Relaxed crystal structures

RbGeCl3 (Pc), relaxed in r2SCAN+rVV10:
{"group": "Pc", "cell": {"a": 10.726, "b": 6.982, "c": 8.006, "beta": 90.61}, "sites": [["Rb", "2a", 0, 0.2084, 0], ["Rb", "2a", 0.4981, 0.2788, 0.1688], ["Ge", "2a", 0.2505, 0.2603, 0.555], ["Ge", "2a", 0.7555, 0.2671, 0.5508], ["Cl", "2a", 0.211, 0.0885, 0.3027], ["Cl", "2a", 0.2825, 0.4461, 0.9136], ["Cl", "2a", 0.4674, 0.188, 0.5693], ["Cl", "2a", 0.7112, 0.4428, 0.9096], ["Cl", "2a", 0.7905, 0.0942, 0.298], ["Cl", "2a", 0.9699, 0.331, 0.5959]]}

RbKGe2Cl6 (Pc), relaxed in r2SCAN+rVV10:
{"group": "Pc", "cell": {"a": 10.579, "b": 6.898, "c": 8.006, "beta": 89.79}, "sites": [["Rb", "2a", 0, 0.2045, 0], ["K", "2a", 0.5022, 0.2839, 0.1889], ["Ge", "2a", 0.2573, 0.2592, 0.5592], ["Ge", "2a", 0.7525, 0.2674, 0.5623], ["Cl", "2a", 0.2068, 0.1015, 0.304], ["Cl", "2a", 0.3082, 0.444, 0.9244], ["Cl", "2a", 0.4698, 0.1492, 0.5597], ["Cl", "2a", 0.7013, 0.4382, 0.9257], ["Cl", "2a", 0.7881, 0.1007, 0.3053], ["Cl", "2a", 0.9703, 0.3377, 0.6026]]}

RbGe2Cl5 (Ama2), relaxed in r2SCAN+rVV10:
{"group": "Ama2", "cell": {"a": 15.573, "b": 12.817, "c": 4.616}, "sites": [["Rb", "4b", 0.25, 0.4699, 0.03], ["Ge", "8c", 0.0935, 0.2299, 0.2095], ["Cl", "8c", 0.1234, 0.3653, 0.5276], ["Cl", "8c", 0.0762, 0.104, 0.5508], ["Cl", "4b", 0.25, 0.186, 0.0958]]}

RbGe2Br5 (Ama2), relaxed in r2SCAN+rVV10:
{"group": "Ama2", "cell": {"a": 17.303, "b": 13.518, "c": 4.339}, "sites": [["Rb", "4b", 0.25, 0.5387, 0.03], ["Ge", "8c", 0.097, 0.2949, 0.1287], ["Br", "8c", 0.1169, 0.4323, 0.5167], ["Br", "8c", 0.0673, 0.1577, 0.5245], ["Br", "4b", 0.25, 0.2421, 0.0609]]}

RbGe2Br3Cl2 (Ama2), relaxed in r2SCAN+rVV10:
{"group": "Ama2", "cell": {"a": 16.074, "b": 12.916, "c": 4.752}, "sites": [["Rb", "4b", 0.25, 0.4759, 0.03], ["Ge", "8c", 0.0897, 0.2286, 0.1981], ["Br", "8c", 0.115, 0.376, 0.5245], ["Cl", "8c", 0.0774, 0.1055, 0.5352], ["Br", "4b", 0.25, 0.1887, 0.0639]]}

RbKGe2Cl6 (R3), relaxed in r2SCAN+rVV10:
{"group": "R3", "cell": {"a": 7.843, "c": 16.397}, "sites": [["Rb", "3a", 0, 0, 0], ["K", "3a", 0, 0, 0.5125], ["Ge", "3a", 0, 0, 0.254], ["Ge", "3a", 0, 0, 0.7576], ["Cl", "9b", 0.2711, 0.2332, 0.1757], ["Cl", "9b", 0.7786, 0.7238, 0.6794]]}

RbKGe2Cl6 (Pm), relaxed in r2SCAN+rVV10:
{"group": "Pm", "cell": {"a": 5.692, "b": 6.831, "c": 7.631, "beta": 105.43}, "sites": [["Rb", "1a", 0.3227, 0, 0.7104], ["K", "1b", 0.6745, 0.5, 0.2937], ["Ge", "1a", 0.0715, 0, 0.1177], ["Ge", "1b", 0.9172, 0.5, 0.8813], ["Cl", "1a", 0.67, 0, 0.1385], ["Cl", "1b", 0.3276, 0.5, 0.8788], ["Cl", "2c", 0.1906, 0.2518, 0.3249], ["Cl", "2c", 0.8056, 0.2535, 0.6674]]}

RbKGe2Cl6 (P21), relaxed in r2SCAN+rVV10:
{"group": "P2_1", "cell": {"a": 8.232, "b": 4.456, "c": 15.165, "beta": 89.45}, "sites": [["Rb", "2a", 0.4092, 0.25, 0.6579], ["K", "2a", 0.9102, 0.2724, 0.8444], ["Ge", "2a", 0.1262, 0.3691, 0.4263], ["Ge", "2a", 0.6332, 0.1594, 0.0705], ["Cl", "2a", 0.3083, 0.7162, 0.4963], ["Cl", "2a", 0.8172, 0.8125, 0.0004], ["Cl", "2a", 0.9787, 0.741, 0.3525], ["Cl", "2a", 0.474, 0.789, 0.1413], ["Cl", "2a", 0.292, 0.2841, 0.3014], ["Cl", "2a", 0.8003, 0.235, 0.1941]]}
